Relaxed surfaces of Bi12GeO20 (I23)

Miller indices refer to the conventional cell with roughly a = 10.1 Å. A slab's termination, or an adsorbate's site, needn't be the most stable one. Unless it was free, the lattice is the bulk crystal's, which may come from another functional.

A (110) slab (36 Bi, 3 Ge and 60 O atoms), relaxed in r2SCAN with the first 41 atoms held:
99
Lattice="8.8257 0 0 -2.9419 8.321 0 0 0 36.1516" pbc="T T F"
O 8.075 0.372 13.624
O -0.618 3.54 13.601
O 4.09 5.784 13.681
Bi 2.201 4.891 14.436
Bi -2.006 7.865 14.509
O 1.148 1.623 15.264
O 3.543 3.576 15.321
O 6.485 4.758 15.344
O 3.709 0.515 15.528
Bi -0.741 2.723 15.66
Bi 2.874 8.25 15.898
O 2.324 6.266 16.173
O 0.601 4.147 16.356
O 5.293 7.486 16.629
Bi 2.815 1.988 16.687
Bi 5.142 4.867 16.925
Bi -0.127 6.124 17.049
O 5.266 2.676 17.247
Ge 0 0 18.076
O 1.771 0 18.076
O 5.382 0 18.076
O -0.59 1.67 18.076
O -1.794 5.074 18.076
O 0.767 5.857 18.904
Bi 5.816 1.922 19.103
Bi 2.874 6.471 19.226
Bi 0.936 3.316 19.465
O 5.293 7.486 19.522
O 3.709 1.949 19.796
O 5.133 4.28 19.979
Bi 6.82 5.46 20.253
Bi 2.815 0.209 20.492
O -0.751 3.669 20.624
O 2.191 4.533 20.831
O 2.324 7.7 20.807
O 1.148 1.623 20.888
Bi 8.084 0.731 21.642
Bi 3.878 3.705 21.715
O 4.09 5.784 22.47
O -2.34 7.737 22.527
O 3.543 0.597 22.55
Bi 7.754 0.222 7.529
O 4.238 6.338 7.786
O -2.238 7.696 8.128
O 3.967 0.232 8.206
O 6.694 4.383 8.363
Bi -0.051 3.917 8.722
Bi 2.208 6.711 8.654
O -0.588 1.926 8.857
Bi 5.837 5.953 9.325
O 3.538 8.275 9.294
Bi 2.343 0.555 9.427
O 2.179 3.267 9.495
Bi 5.636 2.023 9.835
O -0.577 6.746 10.02
O 2.418 5.849 10.74
O -0.464 4.108 10.821
O 4.086 0.91 10.907
O 4.65 4.046 10.871
Ge 2.885 4.1 10.851
O 6.653 1.733 11.674
Bi -0.125 6.073 11.923
Bi -0.063 2.289 12.015
Bi 3.913 7.513 12.245
O 2.287 3.439 12.371
O 6.632 6.068 12.561
O 2.209 0.036 12.776
Bi 3.875 1.269 13.028
Bi 5.726 4.342 13.31
O 2.21 7.841 13.399
O 6.656 4.697 22.752
Bi 2.185 6.846 22.842
Bi -0.095 4.076 23.124
O -0.703 2.095 23.376
O 3.51 8.276 23.59
O 2.48 3.303 23.78
Bi 5.779 6.193 23.906
Bi 2.179 0.703 24.137
Bi 5.767 1.906 24.229
O -0.584 6.85 24.478
O -0.504 4.155 25.245
O 4.028 0.932 25.33
Ge 2.904 4.087 25.3
O 2.265 5.732 25.28
O 4.709 4.23 25.412
O 6.553 1.705 26.132
Bi 0.028 5.988 26.317
Bi -0.258 2.394 26.724
O 2.353 3.143 26.656
Bi 3.666 7.488 26.826
O 6.622 6.094 26.857
O 2.012 0.088 27.294
Bi 3.71 1.258 27.429
Bi 5.591 4.319 27.498
O 1.902 7.772 27.789
O -1.103 3.817 27.946
O 8.002 0.455 28.023
O 4.563 6.109 28.366
Bi -2.375 7.384 28.623

A (310) slab (72 Bi, 6 Ge and 120 O atoms), relaxed in r2SCAN with the first 66 atoms held:
198
Lattice="10.191 0 0 -5.0955 16.1135 0 0 0 35.5635" pbc="T T F"
O 2.534 9.39 14.867
O 4.073 12.244 14.877
O 3.107 15.406 14.913
O -0.13 5.196 15.041
O -2.534 9.308 15.113
O 8.829 2.29 15.337
O 1.362 2.535 15.419
Bi -1.847 11.241 15.443
Bi 10.023 0.427 15.494
O 7.084 4.48 15.463
O -4.073 14.184 15.524
Bi 5.264 5.736 15.678
O 0.13 15.725 15.679
Bi 1.847 11.134 15.762
Bi 3.3 2.036 15.976
Bi 6.891 2.355 16.083
Ge 5.096 12.891 16.17
Bi 1.796 7.313 16.258
Bi -1.796 7.632 16.365
Bi 1.847 14.648 16.578
Bi 0.168 3.932 16.662
O 0.13 10.056 16.662
Bi 4.927 9.241 16.847
O 6.118 11.597 16.817
O 1.988 5.188 16.878
O 6.458 7.133 16.922
Bi -1.847 14.541 16.898
O 3.733 7.378 17.004
O 2.562 0.36 17.228
O 4.966 4.473 17.3
O 3.107 10.376 17.428
O 7.629 0.278 17.474
O 4.073 13.538 17.464
O 7.629 2.945 18.09
O -1.023 5.799 18.099
O -1.988 8.96 18.136
O 2.562 2.863 18.335
O -0.13 14.864 18.264
O -1.362 11.958 18.56
O 1.362 12.204 18.642
Bi 3.248 4.795 18.665
O 1.023 7.739 18.746
Bi -0.168 10.095 18.717
O -3.107 14.148 18.685
O 5.225 9.28 18.902
Bi 5.264 15.404 18.901
Bi 6.943 4.689 18.985
Bi 3.3 11.704 19.199
Bi -3.3 12.023 19.305
Ge 0 6.445 19.393
Bi 6.891 0.867 19.481
Bi 3.3 1.187 19.588
Bi 6.943 8.202 19.801
O 5.225 3.611 19.884
Bi 0.168 13.6 19.885
O 1.023 5.152 20.04
O 1.362 0.687 20.144
Bi -0.168 2.796 20.069
Bi 3.248 8.096 20.121
O 1.988 14.856 20.101
O 8.829 0.933 20.226
O 2.562 10.028 20.451
O 4.966 14.141 20.522
O 8.203 3.93 20.651
O -1.023 7.092 20.687
O -2.562 9.946 20.697
Bi 3.258 1.762 7.32
O 2.42 3.488 8.004
Bi -0.45 12.99 8.196
O -2.439 12.568 8.403
O 4.89 1.883 8.565
O 1.919 0.94 8.714
O 8.058 5.999 8.738
O -1.328 9.205 8.74
O 1.751 15.426 8.862
Bi 0.46 2.558 9.175
Bi 7.179 7.806 9.223
O -0.971 14.792 9.236
O 0.415 11.472 9.419
O 4.879 12.549 9.364
Bi -3.019 14.871 9.748
Bi 3.473 14.842 9.836
Bi 6.942 4.359 9.939
Ge -0.264 9.866 9.939
Bi -3.565 11.505 9.948
Bi 5.591 0.558 10.047
Bi 3.475 4.24 10.064
O 7.25 2.003 10.315
Bi -0.188 6.138 10.343
O 5.618 6.486 10.282
Bi 3.241 11.314 10.408
O 0.97 8.762 10.483
O 1.505 3.734 10.571
O -1.312 4.287 10.71
O 0.018 1.242 10.791
O 2.527 13.251 10.83
O -1.849 7.364 10.985
O -2.765 13.084 11.094
O -1.189 10.406 11.364
O 4.096 2.692 11.501
O -2.512 15.764 11.626
O 3.12 5.72 11.657
O 2.799 15.728 11.738
O 4.878 11.52 11.811
O 3.776 8.744 12.046
Bi 8.425 1.645 12.071
O 6.222 4.434 12.124
Bi 4.963 6.886 12.214
O 6.461 8.944 12.231
O 1.977 10.986 12.293
Bi 0.099 12.162 12.389
Bi 1.823 1.394 12.513
O 0.143 6.106 12.455
Bi 1.795 8.845 12.738
Bi -1.766 8.586 12.845
Ge 5.173 3.18 12.851
Bi -3.385 13.699 13.16
Bi 1.83 5.017 13.325
Bi 3.282 13.956 13.262
O 0.173 0.352 13.445
O 6.166 1.838 13.386
Bi 5.206 10.262 13.432
Bi -0.191 15.621 13.618
Bi 8.396 4.907 13.678
O -3.199 11.617 13.721
O 1.325 13.604 13.766
O -1.428 13.805 13.833
O 7.628 6.793 14.016
O -0.165 10.944 14.074
O 3.132 0.705 14.201
O 4.21 3.833 14.157
O 2.564 6.687 14.283
O -2.531 12.649 21.281
O 3.132 2.518 21.362
O -0.885 15.503 21.407
O 4.93 8.392 21.49
O 2.532 12.544 21.547
O 3.668 5.531 21.73
O 6.421 5.732 21.797
O 1.896 7.719 21.843
Bi 4.905 3.715 21.946
Bi 3.301 14.429 21.886
O 0.173 2.871 22.118
Bi 0.11 9.075 22.132
O 6.166 1.385 22.177
Bi -3.266 14.319 22.238
Bi 8.377 5.38 22.301
Bi 1.71 5.638 22.404
Ge 5.173 0.042 22.713
Bi 3.33 10.75 22.718
Bi -3.3 10.492 22.826
Bi 1.823 1.828 23.05
O 5.239 13.23 23.108
Bi 5.194 7.175 23.174
O 7.073 8.35 23.27
O 1.365 10.392 23.333
Bi -0.132 12.45 23.349
O 1.126 14.903 23.439
Bi 8.425 1.577 23.493
O -1.319 10.592 23.517
O 7.895 3.609 23.826
O -0.218 7.816 23.753
O 2.584 3.572 23.937
O -1.976 13.616 23.906
O 4.096 0.53 24.063
O 3.906 8.93 24.2
O 2.331 6.252 24.47
O 3.247 11.972 24.578
O 7.622 6.085 24.733
O 0.018 1.98 24.772
O 3.784 15.05 24.853
O -3.591 15.602 24.993
O 6.066 10.574 25.081
O 7.25 1.22 25.249
Bi -1.854 8.022 25.155
Bi 4.907 13.198 25.22
O 0.523 12.85 25.281
Bi 5.591 2.665 25.516
Bi -1.62 15.096 25.5
Bi 1.531 7.831 25.616
Ge 4.831 9.47 25.625
Bi 1.846 14.977 25.625
Bi 8.568 4.494 25.728
Bi 2.077 4.465 25.816
O 5.511 7.865 26.144
O -0.217 6.787 26.199
O 4.124 4.544 26.327
Bi 2.084 11.53 26.34
Bi 0.46 0.665 26.389
O 6.847 3.91 26.701
O 1.919 2.283 26.85
O 3.767 10.131 26.824
O 2.962 13.337 26.826
O 4.89 1.339 26.998
O 2.656 6.769 27.16
Bi 4.645 6.346 27.368
O -2.676 15.848 27.56
Bi 3.258 1.46 28.243
